Relaxed surfaces of Zr2Ni2Sn (P42/mnm)

Miller indices refer to the conventional cell with roughly a = 7.1 Å, c = 6.8 Å. A slab's termination, or an adsorbate's site, needn't be the most stable one. Unless it was free, the lattice is the bulk crystal's, which may come from another functional.

A (101) slab (24 Ni, 12 Sn and 24 Zr atoms), relaxed in r2SCAN:
60
Lattice="7.0673 0 0 0 9.8215 0 0 0 28.1958" pbc="T T F"
Zr 5.981 1.61 7.678
Ni 6.07 4.325 7.683
Zr 4.62 6.52 7.678
Ni 4.531 9.235 7.683
Sn 3.509 3.502 7.8
Sn 0.024 8.413 7.8
Zr 2.276 0.689 8.345
Zr 1.257 5.599 8.345
Ni 0.918 3.018 8.653
Ni 2.616 7.929 8.653
Ni 4.42 1.51 9.613
Ni 6.181 6.421 9.613
Zr 5.812 3.799 10.104
Zr 4.789 8.71 10.104
Sn 0.003 0.979 10.453
Sn 3.531 5.889 10.453
Ni 2.648 0.224 10.843
Ni 0.886 5.135 10.843
Zr 2.411 2.99 10.864
Zr 1.122 7.901 10.864
Zr 4.633 1.417 12.415
Ni 4.422 4.172 12.415
Zr 5.968 6.327 12.415
Ni 6.179 9.082 12.415
Sn 7.066 3.392 12.888
Sn 3.535 8.303 12.888
Zr 1.279 0.581 13.207
Zr 2.255 5.492 13.207
Ni 2.64 2.911 13.65
Ni 0.894 7.822 13.65
Ni 6.174 1.301 14.545
Ni 4.427 6.212 14.545
Zr 4.812 3.631 14.989
Zr 5.788 8.542 14.989
Sn 3.532 0.82 15.307
Sn 0.001 5.731 15.307
Ni 0.888 0.04 15.78
Zr 1.099 2.795 15.781
Ni 2.645 4.951 15.78
Zr 2.435 7.706 15.781
Zr 5.945 1.222 17.332
Zr 4.656 6.132 17.332
Ni 6.181 3.988 17.353
Ni 4.42 8.898 17.353
Sn 3.536 3.233 17.742
Sn 7.065 8.144 17.742
Zr 2.278 0.413 18.092
Zr 1.255 5.323 18.092
Ni 0.886 2.702 18.583
Ni 2.648 7.613 18.583
Ni 4.451 1.194 19.543
Ni 6.149 6.105 19.543
Zr 5.81 3.523 19.851
Zr 4.791 8.434 19.851
Sn 7.043 0.71 20.395
Sn 3.558 5.62 20.395
Zr 2.447 2.602 20.518
Ni 0.997 4.798 20.513
Zr 1.086 7.513 20.518
Ni 2.537 9.709 20.513

A (101) slab (24 Ni, 12 Sn and 24 Zr atoms), relaxed in r2SCAN:
60
Lattice="7.0673 0 0 0 9.8215 0 0 0 28.847" pbc="T T F"
Ni 4.526 1.519 7.801
Ni 6.075 6.43 7.801
Sn 0.058 0.919 8.078
Zr 5.755 3.794 8.108
Sn 3.475 5.83 8.078
Zr 4.846 8.705 8.108
Ni 2.61 0.352 8.712
Ni 0.923 5.263 8.712
Zr 2.302 3.026 8.754
Zr 1.231 7.937 8.754
Ni 4.42 4.139 10.242
Ni 6.181 9.05 10.242
Zr 4.617 1.383 10.304
Zr 5.984 6.293 10.304
Sn 7.058 3.37 10.791
Sn 3.542 8.281 10.791
Zr 1.259 0.576 11.071
Zr 2.274 5.487 11.071
Ni 2.639 2.894 11.483
Ni 0.895 7.805 11.483
Ni 6.182 1.32 12.428
Ni 4.419 6.231 12.428
Zr 4.815 3.649 12.859
Zr 5.786 8.56 12.859
Sn 3.529 0.845 13.21
Sn 0.005 5.756 13.21
Ni 0.889 0.025 13.628
Ni 2.645 4.936 13.628
Zr 1.106 2.809 13.661
Zr 2.428 7.72 13.661
Zr 5.962 1.228 15.186
Ni 6.178 4.012 15.219
Zr 4.639 6.139 15.186
Ni 4.423 8.923 15.219
Sn 3.538 3.192 15.637
Sn 7.062 8.103 15.637
Zr 2.252 0.388 15.989
Zr 1.282 5.299 15.989
Ni 0.885 2.717 16.419
Ni 2.648 7.628 16.419
Ni 4.428 1.143 17.364
Ni 6.172 6.054 17.364
Zr 5.808 3.461 17.776
Zr 4.793 8.372 17.776
Sn 0.009 0.667 18.056
Sn 3.525 5.578 18.056
Zr 2.45 2.655 18.543
Zr 1.083 7.565 18.543
Ni 0.886 4.809 18.605
Ni 2.648 9.72 18.605
Zr 4.765 1.011 20.093
Ni 4.457 3.685 20.135
Zr 5.836 5.922 20.093
Ni 6.144 8.595 20.135
Zr 1.312 0.243 20.739
Zr 2.221 5.154 20.739
Sn 7.009 3.118 20.769
Sn 3.592 8.029 20.769
Ni 2.542 2.518 21.046
Ni 0.992 7.429 21.046

A (110) slab (24 Ni, 12 Sn and 24 Zr atoms), relaxed in r2SCAN with the first 25 atoms held:
60
Lattice="6.8202 0 0 0 9.9946 0 0 0 29.3149" pbc="T T F"
Zr 3.41 0 11.82
Sn 1.705 2.499 12.497
Sn 5.115 2.499 12.497
Sn 1.705 7.496 12.497
Sn 5.115 7.496 12.497
Zr 3.41 4.997 13.174
Zr 0 4.997 13.441
Ni 1.466 0 13.739
Ni 5.354 0 13.739
Zr 3.41 1.555 14.996
Zr 0 1.822 14.996
Ni 1.944 3.741 14.996
Ni 4.876 3.741 14.996
Ni 1.944 6.254 14.996
Ni 4.876 6.254 14.996
Zr 0 8.173 14.996
Zr 3.41 8.44 14.996
Ni 1.466 0 16.253
Ni 5.354 0 16.253
Zr 0 4.997 16.551
Zr 3.41 4.997 16.818
Sn 1.705 2.499 17.495
Sn 5.115 2.499 17.495
Sn 1.705 7.496 17.495
Sn 5.115 7.496 17.495
Sn 1.772 2.512 7.575
Sn 5.048 2.512 7.575
Sn 1.772 7.482 7.575
Sn 5.048 7.482 7.575
Zr 3.41 0 8.257
Zr 0 0 8.371
Ni 1.69 4.997 8.684
Ni 5.131 4.997 8.684
Zr 0 3.252 9.935
Zr 0 6.743 9.935
Ni 1.872 1.223 9.989
Ni 4.948 1.223 9.989
Ni 1.872 8.772 9.989
Ni 4.948 8.772 9.989
Zr 3.41 3.409 10.054
Zr 3.41 6.585 10.054
Ni 1.469 4.997 11.225
Ni 5.352 4.997 11.225
Zr 0 0 11.562
Zr 3.41 0 18.194
Zr 0 0 18.37
Ni 1.461 4.997 18.735
Ni 5.359 4.997 18.735
Zr 3.41 3.42 19.949
Zr 3.41 6.574 19.949
Zr 0 3.244 20.039
Zr 0 6.751 20.039
Ni 1.876 1.265 20.06
Ni 4.944 1.265 20.06
Ni 1.876 8.729 20.06
Ni 4.944 8.729 20.06
Ni 1.644 4.997 21.198
Ni 5.176 4.997 21.198
Zr 0 0 21.315
Zr 3.41 0 21.535

A (100) slab (16 Ni, 8 Sn and 16 Zr atoms), relaxed in r2SCAN:
40
Lattice="6.8202 0 0 0 7.0673 0 0 0 28.1771" pbc="T T F"
Zr 3.41 4.63 7.672
Zr 0 4.691 7.891
Ni 1.699 2.662 7.972
Ni 5.121 2.662 7.972
Sn 1.731 0.031 8.654
Sn 5.089 0.031 8.654
Ni 1.944 4.431 9.672
Ni 4.877 4.431 9.672
Zr 3.41 2.212 10.026
Zr 0 2.424 9.967
Zr 0 5.81 11.047
Zr 3.41 5.982 11.22
Ni 1.484 0.885 11.425
Ni 5.337 0.885 11.425
Sn 1.716 3.54 12.328
Sn 5.104 3.54 12.328
Ni 1.46 6.185 13.213
Ni 5.361 6.185 13.213
Zr 3.41 1.101 13.401
Zr 0 1.286 13.607
Zr 3.41 4.819 14.57
Zr 0 4.634 14.776
Ni 1.95 2.652 14.964
Ni 4.87 2.652 14.964
Sn 1.694 0.006 15.849
Sn 5.126 0.006 15.849
Ni 1.927 4.419 16.752
Ni 4.894 4.419 16.752
Zr 0 2.449 16.958
Zr 3.41 2.276 17.13
Zr 0 5.746 18.151
Zr 3.41 5.958 18.21
Ni 1.466 0.898 18.506
Ni 5.354 0.898 18.506
Sn 1.679 3.564 19.523
Sn 5.141 3.564 19.523
Ni 1.711 6.196 20.205
Ni 5.109 6.196 20.205
Zr 3.41 1.157 20.286
Zr 0 1.096 20.505

A (212) slab (40 Ni, 20 Sn and 40 Zr atoms), relaxed in r2SCAN:
100
Lattice="9.8215 0 0 4.736 14.9623 0 0 0 26.5903" pbc="T T F"
Sn 6.129 13.718 7.594
Ni 9.173 7.038 8.439
Sn 8.74 9.721 8.395
Zr 8.883 14.84 8.356
Sn 6.322 2.17 8.47
Zr 6.599 7.345 8.524
Ni 13.064 10.595 8.474
Zr 9.17 0.868 8.599
Ni 10.49 3.126 8.711
Zr 3.416 3.259 8.74
Ni 11.441 14.416 8.678
Zr 11.471 8.442 8.802
Ni 8.123 12.33 8.807
Ni 4.418 8.586 8.948
Zr 5.927 10.896 8.885
Ni 5.655 4.798 9.05
Ni 1.934 1.033 9.063
Zr 8.293 4.595 9.138
Zr 10.773 11.845 9.115
Sn 11.257 5.51 9.527
Sn 13.606 12.977 9.645
Ni 8.291 2.408 10.501
Zr 4.158 6.521 10.52
Ni 9.449 13.628 10.49
Zr 6.68 13.837 10.656
Ni 10.418 9.809 10.797
Ni 6.759 6.096 10.856
Zr 9.08 7.505 10.916
Zr 3.356 10.042 10.915
Zr 6.849 0.107 11.042
Sn 3.912 1.315 11.042
Ni 9.615 0.358 11.054
Zr 1.1 2.671 11.073
Ni 3.405 4.063 11.094
Sn 6.268 8.822 11.104
Zr 8.285 11.238 11.336
Zr 5.993 3.579 11.366
Ni 11.688 7.736 11.353
Ni 5.508 11.448 11.408
Sn 11.192 12.15 12.142
Sn 8.823 4.682 12.168
Ni 4.682 5.343 12.844
Zr 13.985 13.23 12.817
Zr 1.916 5.577 12.891
Ni 8.333 9.094 12.885
Ni 5.663 1.517 13.126
Zr 8.427 1.734 13.18
Ni 6.748 12.722 13.163
Zr 9.077 14.163 13.208
Sn 1.528 0.533 13.301
Sn 3.907 7.99 13.289
Zr 6.83 6.79 13.41
Zr 10.916 9.323 13.382
Ni 3.423 10.764 13.427
Ni 9.594 7.006 13.464
Zr 3.518 2.947 13.699
Ni 10.575 3.181 13.746
Ni 11.659 14.392 13.705
Zr 6.007 10.256 13.773
Sn 6.433 3.842 14.423
Sn 8.8 11.336 14.449
Ni 3.568 0.788 15.238
Zr 9.263 4.944 15.224
Ni 4.662 12.038 15.182
Zr 11.707 12.247 15.254
Ni 2.029 4.46 15.496
Zr 4.335 5.853 15.518
Sn 11.344 7.209 15.548
Ni 5.641 8.165 15.536
Zr 8.407 8.417 15.549
Sn 13.725 14.664 15.487
Zr 6.176 1.019 15.674
Ni 8.497 2.428 15.734
Zr 6.815 13.444 15.676
Ni 9.574 13.677 15.793
Zr 3.491 9.649 15.934
Zr 1.277 2.003 16.07
Ni 6.965 6.116 16.089
Ni 10.544 9.858 16.1
Sn 6.386 10.508 16.946
Sn 3.999 3.013 17.064
Ni 9.601 3.726 17.541
Zr 6.963 3.929 17.452
Ni 3.501 7.49 17.527
Zr 9.219 11.64 17.475
Ni 5.753 14.9 17.642
Zr 4.244 12.59 17.705
Zr 3.785 0.082 17.789
Zr 2.019 5.264 17.85
Ni 11.869 11.155 17.784
Ni 4.767 5.398 17.879
Ni 8.552 9.07 17.912
Zr 6.086 7.655 17.992
Zr 8.658 1.178 18.067
Sn 8.935 6.354 18.12
Ni 6.928 12.89 18.116
Ni 6.083 1.486 18.152
Zr 11.109 8.646 18.235
Sn 11.252 13.765 18.195
Sn 4.042 9.768 18.997

A (112) slab (32 Ni, 16 Sn and 32 Zr atoms), relaxed in r2SCAN:
80
Lattice="9.9946 0 0 0 12.0999 0 0 0 25.8722" pbc="T T F"
Ni 1.202 9.013 7.629
Ni 8.793 9.013 7.629
Zr 0 11.379 7.932
Zr 4.997 5.234 8.111
Ni 4.997 7.851 8.13
Ni 0 1.963 8.369
Sn 2.42 6.756 8.351
Sn 7.574 6.756 8.351
Sn 2.587 0.787 8.517
Sn 7.408 0.787 8.517
Zr 1.852 3.799 8.774
Zr 8.142 3.799 8.774
Zr 3.314 9.827 8.817
Zr 6.681 9.827 8.817
Ni 0 5.729 9.221
Ni 4.997 11.876 9.437
Zr 4.997 2.427 9.609
Zr 0 8.356 9.71
Ni 1.242 10.79 10.039
Ni 8.753 10.79 10.039
Ni 3.752 4.872 10.287
Ni 6.242 4.872 10.287
Zr 4.997 7.255 10.544
Ni 0 3.653 10.558
Zr 0 1.047 10.693
Ni 4.997 9.928 10.978
Zr 1.575 5.765 11.461
Zr 8.419 5.765 11.461
Zr 3.239 11.838 11.503
Zr 6.756 11.838 11.503
Sn 2.516 2.736 11.565
Sn 7.479 2.736 11.565
Sn 2.481 8.764 11.563
Sn 7.514 8.764 11.563
Ni 4.997 1.626 12.06
Ni 0 7.848 12.405
Zr 0 10.494 12.434
Zr 4.997 4.259 12.555
Ni 3.732 6.594 12.768
Ni 6.263 6.594 12.768
Ni 1.265 0.811 13.104
Ni 8.729 0.811 13.104
Zr 0 3.146 13.317
Zr 4.997 9.011 13.438
Ni 4.997 11.657 13.468
Ni 0 5.779 13.812
Sn 2.481 4.669 14.307
Sn 7.513 4.669 14.307
Sn 2.516 10.741 14.309
Sn 7.478 10.741 14.309
Zr 3.422 1.64 14.411
Zr 6.573 1.64 14.411
Zr 1.758 7.666 14.369
Zr 8.236 7.666 14.369
Ni 0 9.577 14.894
Zr 4.997 6.358 15.179
Zr 0 0.149 15.328
Ni 4.997 3.752 15.314
Ni 1.245 2.533 15.586
Ni 8.749 2.533 15.586
Ni 3.756 8.715 15.833
Ni 6.239 8.715 15.833
Zr 4.997 11.149 16.162
Zr 0 4.977 16.263
Ni 0 7.629 16.436
Ni 4.997 1.676 16.651
Zr 3.145 3.606 17.098
Zr 6.85 3.606 17.098
Zr 1.683 9.678 17.055
Zr 8.311 9.678 17.055
Sn 2.411 6.617 17.355
Sn 7.584 6.617 17.355
Sn 2.577 0.649 17.521
Sn 7.418 0.649 17.521
Ni 4.997 5.442 17.504
Ni 0 11.653 17.742
Zr 0 2.171 17.761
Zr 4.997 8.126 17.94
Ni 3.795 10.491 18.243
Ni 6.199 10.491 18.243
